Relaxed structures from a DFT study of a single Cu adatom on one layer of pseudomorphic Cu on Co(0001)

They can include metastable forms and reference structures, such as a clean host or a free molecule. Learned potentials proposed many of the starting structures, and made any amorphous part.

A clean slab (Co48Cu16, net moment 87.5 μB), relaxed in r2SCAN+rVV10 with the first 32 atoms held:
64
Lattice="9.8556 0 0 4.9278 8.5352 0 0 0 21.5" pbc="T T F"
Co 0 0 2
Co 2.464 0 2
Co 4.928 0 2
Co 7.392 0 2
Co 1.232 2.134 2
Co 3.696 2.134 2
Co 6.16 2.134 2
Co 8.624 2.134 2
Co 2.464 4.268 2
Co 4.928 4.268 2
Co 7.392 4.268 2
Co 9.856 4.268 2
Co 3.696 6.401 2
Co 6.16 6.401 2
Co 8.624 6.401 2
Co 11.088 6.401 2
Co 2.464 1.423 4.003
Co 4.928 1.423 4.003
Co 7.392 1.423 4.003
Co 9.856 1.423 4.003
Co 3.696 3.556 4.003
Co 6.16 3.556 4.003
Co 8.624 3.556 4.003
Co 11.088 3.556 4.003
Co 4.928 5.69 4.003
Co 7.392 5.69 4.003
Co 9.856 5.69 4.003
Co 12.319 5.69 4.003
Co 6.16 7.824 4.003
Co 8.624 7.824 4.003
Co 11.088 7.824 4.003
Co 13.551 7.824 4.003
Co 0 0 5.992
Co 2.464 0 5.992
Co 4.928 0 5.992
Co 7.392 0 5.992
Co 1.232 2.134 5.992
Co 3.696 2.134 5.992
Co 6.16 2.134 5.992
Co 8.624 2.134 5.992
Co 2.464 4.268 5.992
Co 4.928 4.268 5.992
Co 7.392 4.268 5.992
Co 9.856 4.268 5.992
Co 3.696 6.401 5.992
Co 6.16 6.401 5.992
Co 8.624 6.401 5.992
Co 11.088 6.401 5.992
Cu 2.464 1.423 8.092
Cu 4.928 1.423 8.092
Cu 7.392 1.423 8.092
Cu 9.856 1.423 8.092
Cu 3.696 3.556 8.092
Cu 6.16 3.556 8.092
Cu 8.624 3.556 8.092
Cu 11.088 3.556 8.092
Cu 4.928 5.69 8.092
Cu 7.392 5.69 8.092
Cu 9.856 5.69 8.092
Cu 12.319 5.69 8.092
Cu 6.16 7.824 8.092
Cu 8.624 7.824 8.092
Cu 11.088 7.824 8.092
Cu 13.551 7.824 8.092

A clean slab (Co48Cu16, net moment 83.9 μB), relaxed in RPBE with the first 32 atoms held:
64
Lattice="10.0624 0 0 5.0312 8.7143 0 0 0 21.9511" pbc="T T F"
Co 0 0 2.042
Co 2.516 0 2.042
Co 5.031 0 2.042
Co 7.547 0 2.042
Co 1.258 2.179 2.042
Co 3.773 2.179 2.042
Co 6.289 2.179 2.042
Co 8.805 2.179 2.042
Co 2.516 4.357 2.042
Co 5.031 4.357 2.042
Co 7.547 4.357 2.042
Co 10.062 4.357 2.042
Co 3.773 6.536 2.042
Co 6.289 6.536 2.042
Co 8.805 6.536 2.042
Co 11.32 6.536 2.042
Co 2.516 1.452 4.087
Co 5.031 1.452 4.087
Co 7.547 1.452 4.087
Co 10.062 1.452 4.087
Co 3.773 3.631 4.087
Co 6.289 3.631 4.087
Co 8.805 3.631 4.087
Co 11.32 3.631 4.087
Co 5.031 5.809 4.087
Co 7.547 5.809 4.087
Co 10.062 5.809 4.087
Co 12.578 5.809 4.087
Co 6.289 7.988 4.087
Co 8.805 7.988 4.087
Co 11.32 7.988 4.087
Co 13.836 7.988 4.087
Co 0 0 6.094
Co 2.516 0 6.094
Co 5.031 0 6.094
Co 7.547 0 6.094
Co 1.258 2.179 6.094
Co 3.773 2.179 6.094
Co 6.289 2.179 6.094
Co 8.805 2.179 6.094
Co 2.516 4.357 6.094
Co 5.031 4.357 6.094
Co 7.547 4.357 6.094
Co 10.062 4.357 6.094
Co 3.773 6.536 6.094
Co 6.289 6.536 6.094
Co 8.805 6.536 6.094
Co 11.32 6.536 6.094
Cu 2.516 1.452 8.24
Cu 5.031 1.452 8.24
Cu 7.547 1.452 8.24
Cu 10.062 1.452 8.24
Cu 3.773 3.631 8.24
Cu 6.289 3.631 8.24
Cu 8.805 3.631 8.24
Cu 11.32 3.631 8.24
Cu 5.031 5.809 8.24
Cu 7.547 5.809 8.24
Cu 10.062 5.809 8.24
Cu 12.578 5.809 8.24
Cu 6.289 7.988 8.24
Cu 8.805 7.988 8.24
Cu 11.32 7.988 8.24
Cu 13.836 7.988 8.24
